Relaxed structures from a DFT study of gaseous GaMe(NiPr2); name: (diisopropylamido)(methyl)gallium

They can include metastable forms and fragments. An ion may have rearranged or come apart. Learned potentials proposed many of the starting structures.

The neutral form of GaMe(NiPr2) (7 C, 1 Ga, 17 H and 1 N atoms, doublet), relaxed in ωB97X-D3(BJ):
26
pbc="F F F"
Ga 0.095 1.47 -1.602
C -0.347 3.294 -0.923
H 0.565 3.744 -0.497
H -1.116 3.25 -0.136
H -0.702 3.941 -1.738
C -1.696 0.285 1.138
C -0.211 -0.016 0.908
C 0.686 0.943 1.696
N 0.128 -0.023 -0.52
C 0.506 -1.317 -1.098
C -0.622 -2.353 -1.023
C 1.812 -1.863 -0.508
H -2.325 -0.437 0.597
H -1.954 0.241 2.209
H -1.949 1.294 0.772
H -0.021 -1.029 1.303
H 1.746 0.688 1.546
H 0.465 0.904 2.775
H 0.536 1.983 1.363
H 0.694 -1.125 -2.17
H -0.866 -2.614 0.019
H -0.332 -3.284 -1.536
H -1.535 -1.964 -1.5
H 1.71 -2.089 0.566
H 2.623 -1.128 -0.626
H 2.111 -2.796 -1.014

The cation of GaMe(NiPr2) (7 C, 1 Ga, 17 H and 1 N atoms, charge +1, singlet), relaxed in ωB97X-D3(BJ):
26
pbc="F F F"
Ga 0.432 -1.45 0.583
C 0.942 -3.156 1.265
H 1.211 -3.066 2.327
H 0.1 -3.856 1.156
H 1.805 -3.533 0.696
C -1.701 1.78 0.756
C -1.457 0.495 -0.031
C -2.214 -0.692 0.558
N -0.037 0.122 -0.049
C 1.01 1.012 -0.571
C 0.753 1.407 -2.022
C 2.335 0.274 -0.401
H -1.362 1.67 1.799
H -2.774 2.025 0.762
H -1.171 2.633 0.308
H -1.796 0.638 -1.072
H -1.9 -0.876 1.606
H -3.3 -0.527 0.59
H -2.062 -1.607 -0.05
H 1.039 1.922 0.053
H 1.56 2.06 -2.387
H 0.707 0.515 -2.667
H -0.191 1.96 -2.129
H 2.525 0.025 0.663
H 2.35 -0.649 -1.016
H 3.196 0.873 -0.727

The anion of GaMe(NiPr2) (7 C, 1 Ga, 17 H and 1 N atoms, charge -1, singlet), relaxed in ωB97X-D3(BJ):
26
pbc="F F F"
Ga 0.196 1.705 -1.631
C -0.016 3.297 -0.283
H 0.781 3.313 0.487
H -0.99 3.282 0.245
H 0.044 4.246 -0.847
C 1.017 -0.179 1.918
C -0.155 0.364 1.075
C -1.493 -0.212 1.579
N 0.039 0.213 -0.355
C 0.127 -1.168 -0.817
C 1.498 -1.484 -1.437
C -0.997 -1.517 -1.806
H 1.957 0.298 1.597
H 0.869 0.026 2.994
H 1.135 -1.27 1.801
H -0.195 1.446 1.266
H -2.326 0.244 1.019
H -1.642 -0.009 2.655
H -1.549 -1.305 1.436
H 0.008 -1.854 0.045
H 1.669 -0.83 -2.306
H 1.569 -2.539 -1.764
H 2.3 -1.287 -0.706
H -0.926 -0.862 -2.69
H -1.98 -1.346 -1.339
H -0.94 -2.571 -2.138

The neutral form of Ga(NiPr2) (6 C, 1 Ga, 14 H and 1 N atoms, singlet), relaxed in ωB97X-D3(BJ):
22
pbc="F F F"
Ga 2.017 -1.133 -1.071
C -0.818 -1.808 -1.643
C -0.848 -0.661 -0.632
C -1.66 0.514 -1.188
N 0.518 -0.291 -0.276
C 0.672 0.76 0.725
C 2.158 1.056 0.931
C 0.012 0.412 2.064
H -1.836 -2.139 -1.9
H -0.328 -1.493 -2.581
H -0.277 -2.682 -1.243
H -1.379 -1.04 0.265
H -1.159 0.934 -2.075
H -1.776 1.32 -0.448
H -2.671 0.186 -1.479
H 0.207 1.697 0.358
H 2.305 1.876 1.65
H 2.642 1.354 -0.015
H 2.685 0.17 1.328
H 0.181 1.212 2.803
H -1.076 0.281 1.965
H 0.434 -0.526 2.462

The cation of Ga(NiPr2) (6 C, 1 Ga, 14 H and 1 N atoms, charge +1, doublet), relaxed in ωB97X-D3(BJ):
22
pbc="F F F"
Ga 1.462 -1.913 0.936
C -0.951 -0.805 -1.884
C -1.08 -0.591 -0.363
C -1.67 -1.81 0.342
N 0.245 -0.325 0.158
C 0.726 1.042 0.159
C 0.292 1.687 1.49
C 2.243 1.049 -0.019
H -0.523 0.076 -2.383
H -1.95 -0.988 -2.305
H -0.319 -1.68 -2.106
H -1.712 0.297 -0.189
H -1.088 -2.723 0.119
H -1.711 -1.667 1.434
H -2.695 -1.999 -0.009
H 0.24 1.589 -0.668
H -0.8 1.673 1.611
H 0.751 1.167 2.347
H 0.628 2.734 1.505
H 2.619 2.081 -0.063
H 2.544 0.54 -0.947
H 2.749 0.566 0.838
